Relaxed surfaces of W6BaO12 (R-3)

Miller indices refer to the conventional cell with roughly a = 7.7 Å, c = 14.2 Å. A slab's termination, or an adsorbate's site, needn't be the most stable one. Unless it was free, the lattice is the bulk crystal's, which may come from another functional.

A (10-11) slab (4 Ba, 48 O and 24 W atoms), relaxed in r2SCAN:
76
Lattice="7.6697 0 0 0 10.4005 0 0 0 27.8202" pbc="T T F"
Ba 0.131 0.109 8.279
O 3.355 2.248 8.423
O 7.321 7.63 8.443
O 6.707 4.875 8.754
O 2.707 10.048 8.86
W 4.26 0.734 9.186
O 5.949 1.786 9.241
W 0.528 6.001 9.169
O 2.146 7.119 9.356
O 1.657 4.377 9.72
O 5.489 9.56 9.673
O 1.242 1.599 10.033
O 5.09 6.812 9.967
W 2.861 2.707 10.24
W 6.648 7.858 10.253
O 4.484 3.922 10.446
O 0.622 9.196 10.545
W 6.101 5.298 10.596
W 2.272 0.113 10.806
W 5.407 2.254 11.058
W 1.547 7.46 11.111
O 7.004 3.602 11.321
O 3.169 8.825 11.432
W 0.989 4.899 11.548
W 4.852 10.105 11.596
O 6.438 0.79 11.804
O 2.545 6.003 11.88
O 2.183 3.22 12.09
O 5.986 8.393 12.095
O 5.462 5.706 12.464
O 1.688 0.57 12.587
W 3.335 1.596 12.707
W 7.071 6.689 12.67
O 4.925 2.734 13.083
O 0.984 7.881 13.13
O 4.293 0.02 13.382
O 0.367 5.15 13.35
Ba 0.011 2.41 13.908
Ba 3.824 7.534 13.912
O 7.212 9.925 14.438
O 3.468 4.795 14.47
O 2.851 2.064 14.69
O 6.58 7.21 14.737
W 0.5 8.348 15.113
W 4.434 3.256 15.15
O 2.146 9.375 15.234
O 6.043 4.239 15.356
O 5.519 1.552 15.725
O 1.652 6.725 15.73
O 1.289 3.942 15.94
O 5.067 9.154 16.016
W 6.653 10.24 16.224
W 2.846 5.046 16.273
O 0.666 1.12 16.389
O 4.5 6.343 16.499
W 2.287 2.484 16.709
W 6.097 7.69 16.762
W 1.563 9.832 17.014
W 5.404 4.646 17.224
O 3.213 0.749 17.275
O 7.021 6.023 17.374
W 4.857 2.087 17.567
W 0.974 7.238 17.58
O 2.593 8.346 17.787
O 6.414 3.133 17.853
O 6.015 0.385 18.147
O 2.177 5.567 18.1
O 1.689 2.826 18.464
O 5.555 8.159 18.579
W 7.245 9.211 18.634
W 3.307 3.944 18.651
O 1.127 10.297 18.96
O 4.798 5.07 19.066
O 4.183 2.315 19.377
O 0.479 7.696 19.397
Ba 3.704 9.836 19.542

A (10-11) slab (2 Ba, 24 O and 12 W atoms), relaxed in r2SCAN with the first 13 atoms held:
38
Lattice="6.4613 0 0 -1.9092 6.1728 0 0 0 27.2669" pbc="T T F"
O 3.261 5.032 11.548
O 5.141 3.051 11.934
W -1.182 4.965 12.14
O 0.708 0.77 12.557
O 0.632 4.809 12.804
Ba 2.643 2.816 13.357
O 4.653 0.823 13.91
O 4.577 4.862 14.157
W 0.006 0.667 14.573
O 0.145 2.581 14.78
O 2.024 0.6 15.166
O 2.129 4.761 15.423
W 4.085 0.502 15.727
O -1.701 5.558 7.881
O 0.117 3.482 8.293
W 0.08 5.35 8.59
O 2.083 1.164 8.783
O 2.057 5.34 9.192
O 4.015 3.403 9.453
W 4.11 5.341 9.658
O 5.953 1.198 9.98
W -0.676 3.278 10.08
W 1.429 0.969 10.495
O 1.273 3.029 10.854
W 1.225 5.125 10.992
O 3.164 0.865 11.36
O 4.026 2.601 15.953
W 3.919 4.728 16.135
W -0.555 2.321 16.545
O -0.627 4.453 16.807
W 1.23 0.368 16.983
O 1.296 2.268 17.295
O 3.279 0.262 17.632
O 3.24 4.489 17.987
W 5.303 0.281 18.134
O 5.35 2.173 18.529
O 0.643 0.039 18.854
Ba 0.817 4.091 18.991

A (3-1-24) slab (6 Ba, 72 O and 36 W atoms), relaxed in r2SCAN:
114
Lattice="6.4613 0 0 -2.6428 18.1353 0 0 0 26.3226" pbc="T T F"
O 1.931 15.288 5.646
O -0.174 14.365 7.241
O 4.093 4.887 7.268
W 1.354 15.254 7.253
O 6.221 0.251 7.473
O 1.097 3.672 7.462
O 2.562 1.488 7.572
O 1.109 16.998 7.818
W 4.451 0.883 8.004
W 3.362 3.26 8.003
W 0.369 1.955 8.115
W 5.754 4.326 8.054
O -0.122 6.494 8.099
O 2.381 7.787 8.125
O -1.259 9.212 8.099
O 1.213 10.276 8.113
Ba -1.507 12.301 8.09
W 0.511 8.422 8.225
O 2.572 14.235 8.198
O 4.318 0.74 9.87
W 5.027 2.602 9.897
O 3.204 3.387 9.876
O 5.695 4.624 9.959
W 2.374 7.796 10.005
W 1.248 10.237 10.035
O 0.494 1.812 10.053
W -0.023 6.656 10.107
O 4.419 7.256 10.134
W -1.21 9.118 10.099
O 3.196 9.646 10.097
O -0.582 10.965 10.066
O 1.784 5.95 10.151
O 1.873 12.249 10.228
O 0.66 14.887 10.177
O 3.243 16.025 10.196
Ba -0.578 17.329 10.165
O 4.361 13.519 10.259
W 2.49 14.2 10.294
O 5.18 2.551 12.046
O -0.158 6.622 12.031
W 0.558 8.429 11.982
O 1.286 3.706 12.14
O -1.215 9.184 12.069
O 1.234 10.412 12.076
O -1.342 15.443 12.146
W 3.101 16.033 12.117
O 1.294 16.711 12.074
O 2.396 1.152 12.152
W 0.616 1.882 12.24
Ba 3.818 5.243 12.164
O 2.423 7.737 12.199
W 4.296 13.596 12.192
W 0.722 14.85 12.203
O 3.77 18.042 12.181
O 3.735 11.751 12.317
W 1.923 12.415 12.254
O -0.104 13.019 12.266
O 5.811 4.394 14.005
W 2.363 1.295 14.12
W 5.25 2.549 14.131
O 3.189 3.127 14.056
W 1.162 3.731 14.068
O 0.662 8.409 14.124
W 2.469 14.263 14.083
O 3.133 16.239 14.141
W -0.016 0.112 14.205
O 4.427 0.702 14.177
O 1.85 5.733 14.246
Ba -0.733 10.902 14.159
O 1.799 12.439 14.183
O 0.689 14.993 14.171
O -0.852 17.57 14.249
O 4.3 6.961 14.253
W 2.527 7.716 14.341
O 3.243 9.523 14.291
O 4.366 13.594 14.277
W 0.595 1.945 16.029
O 6.304 0.12 16.127
O 2.425 1.258 16.146
O 5.186 2.626 16.064
O 1.212 3.897 16.095
O -0.111 6.499 16.226
W 4.295 7.027 16.223
O 5.127 8.889 16.188
W 3.108 9.489 16.215
O 1.301 10.195 16.171
Ba 1.021 16.951 16.158
O 3.667 5.18 16.257
W 1.837 5.908 16.288
W 0.711 8.35 16.317
O 2.591 14.334 16.27
O 3.851 11.521 16.364
O -0.119 12.758 16.447
W -1.942 13.543 16.426
O -1.233 15.405 16.453
O 0.513 1.91 18.125
W 2.574 7.723 18.098
Ba 4.592 3.844 18.233
O 1.872 5.87 18.21
O 4.344 6.933 18.224
O 0.704 8.358 18.198
O 3.206 9.651 18.224
W 2.716 14.19 18.207
W 3.792 11.82 18.269
W -0.277 12.885 18.319
W -1.366 15.262 18.319
O -0.667 17.283 18.505
O 0.523 14.657 18.751
O 1.988 12.473 18.861
O 3.325 15.894 18.85
W 1.731 0.891 19.07
O 3.259 1.781 19.082
O -1.008 11.258 19.055
O 1.154 0.858 20.676

A (11-20) slab (3 Ba, 36 O and 18 W atoms), relaxed in r2SCAN:
57
Lattice="6.4613 0 0 -2.6428 9.6741 0 0 0 28.6177" pbc="T T F"
O 1.217 9.031 7.938
O 2.066 1.382 8.388
O -1.313 8.354 8.907
W 3.859 0.984 9.05
W 0.492 8.166 9.449
O 5.811 0.683 9.515
W 1.388 0.403 9.885
O 3.832 2.697 9.961
O 2.334 7.599 10.042
Ba 2.023 4.765 10.571
O 1.378 2.087 10.95
W 2.354 9.247 11.023
O -0.086 6.916 11.073
W 3.162 1.594 11.518
O -2.072 9.069 11.532
O -0.59 4.117 11.72
W -0.073 8.75 12.013
O 3.905 6.012 12.118
O 5.036 1.392 12.235
O 1.751 8.408 12.632
O 3.274 3.405 12.667
W -0.732 5.756 12.742
O 2.45 0.651 13.089
O 1.286 5.435 13.245
W 5.185 3.212 13.308
O -0.727 7.552 13.644
W 3.355 5.173 13.784
O 0.515 2.808 13.909
Ba 0 0 14.309
O 3.303 6.866 14.709
W 0.463 4.501 14.834
O 4.545 2.123 14.974
W -1.366 6.463 15.309
O 2.532 4.239 15.373
O 1.368 9.023 15.529
W 4.551 3.918 15.875
O 2.067 1.266 15.985
O 0.544 6.269 15.951
O -1.218 8.282 16.383
O -0.086 3.662 16.5
W 3.891 0.924 16.605
O 4.409 5.557 16.898
O 5.89 0.605 17.086
W 0.656 8.08 17.1
O 3.905 2.758 17.544
W 1.464 0.427 17.595
O 2.44 7.588 17.668
Ba 1.795 4.909 18.047
O 1.485 2.075 18.575
O -0.013 6.977 18.657
W 2.43 9.271 18.733
O -1.993 8.991 19.103
W 3.326 1.508 19.169
W -0.041 8.691 19.568
O 5.131 1.32 19.711
O 1.753 8.292 20.23
O 2.602 0.643 20.679

A (2-1-13) slab (4 Ba, 48 O and 24 W atoms), relaxed in r2SCAN:
76
Lattice="6.4613 0 0 1.9092 12.4801 0 0 0 27.4813" pbc="T T F"
O 4.168 4.093 7.526
O 1.188 3.023 7.775
W 5.81 3.372 8.244
W 2.957 3.005 8.412
O 6.407 5.64 8.53
O 6.369 12.412 8.75
O 2.432 6.881 8.752
W 7.033 7.524 8.925
O 5.25 8.306 8.889
O 7.806 9.35 9.076
Ba 4.161 10.938 9.407
W 5.106 1.33 9.557
O 0.434 0.723 9.84
O 3.249 2.145 9.977
O 5.725 3.581 10.098
O 1.818 4.795 10.479
W 6.468 5.512 10.52
O 4.447 6.094 10.638
W 2.407 6.654 10.627
W 5.281 7.928 10.869
O 3.228 8.488 10.933
W 7.699 9.073 10.979
O 5.888 9.78 11.061
O 1.92 11.005 11.474
O 5.191 1.177 11.721
O 4.343 12.283 11.715
W 0.611 0.5 11.859
O 1.299 2.302 12.081
Ba 3.88 3.779 12.351
O 6.326 5.197 12.426
W 7.029 6.995 12.638
O 2.445 6.276 12.741
O 5.25 7.726 12.82
O 7.7 8.931 13.021
O 3.734 10.233 13.482
W 1.91 10.899 13.495
O 6.353 11.486 13.581
W 4.288 12.075 13.648
W 5.258 0.834 13.833
O 3.193 1.423 13.901
W 1.175 2.01 13.986
O 5.812 2.676 13.999
O 1.846 3.978 14.46
O 4.296 5.183 14.661
O 7.102 6.633 14.74
W 2.517 5.914 14.843
O 3.22 7.712 15.055
Ba 5.667 9.13 15.13
O 1.786 10.607 15.4
W 2.474 12.409 15.622
O 5.204 0.626 15.766
O 4.355 11.732 15.76
O 1.165 1.904 16.007
O 3.658 3.129 16.421
W 1.847 3.836 16.502
O 6.318 4.421 16.548
W 4.265 4.981 16.613
O 5.099 6.814 16.843
W 7.139 6.255 16.854
W 3.079 7.397 16.961
O 1.267 8.114 17.003
O 3.821 9.328 17.383
O 6.298 10.764 17.505
O 2.651 12.185 17.641
W 4.44 11.579 17.925
Ba 5.385 1.971 18.075
O 1.74 3.559 18.405
O 4.296 4.603 18.592
W 2.514 5.385 18.556
O 3.178 0.497 18.731
O 7.114 6.027 18.729
O 3.139 7.269 18.952
W 6.589 9.904 19.07
W 3.737 9.537 19.237
O 1.896 9.886 19.706
O 5.378 8.816 19.955
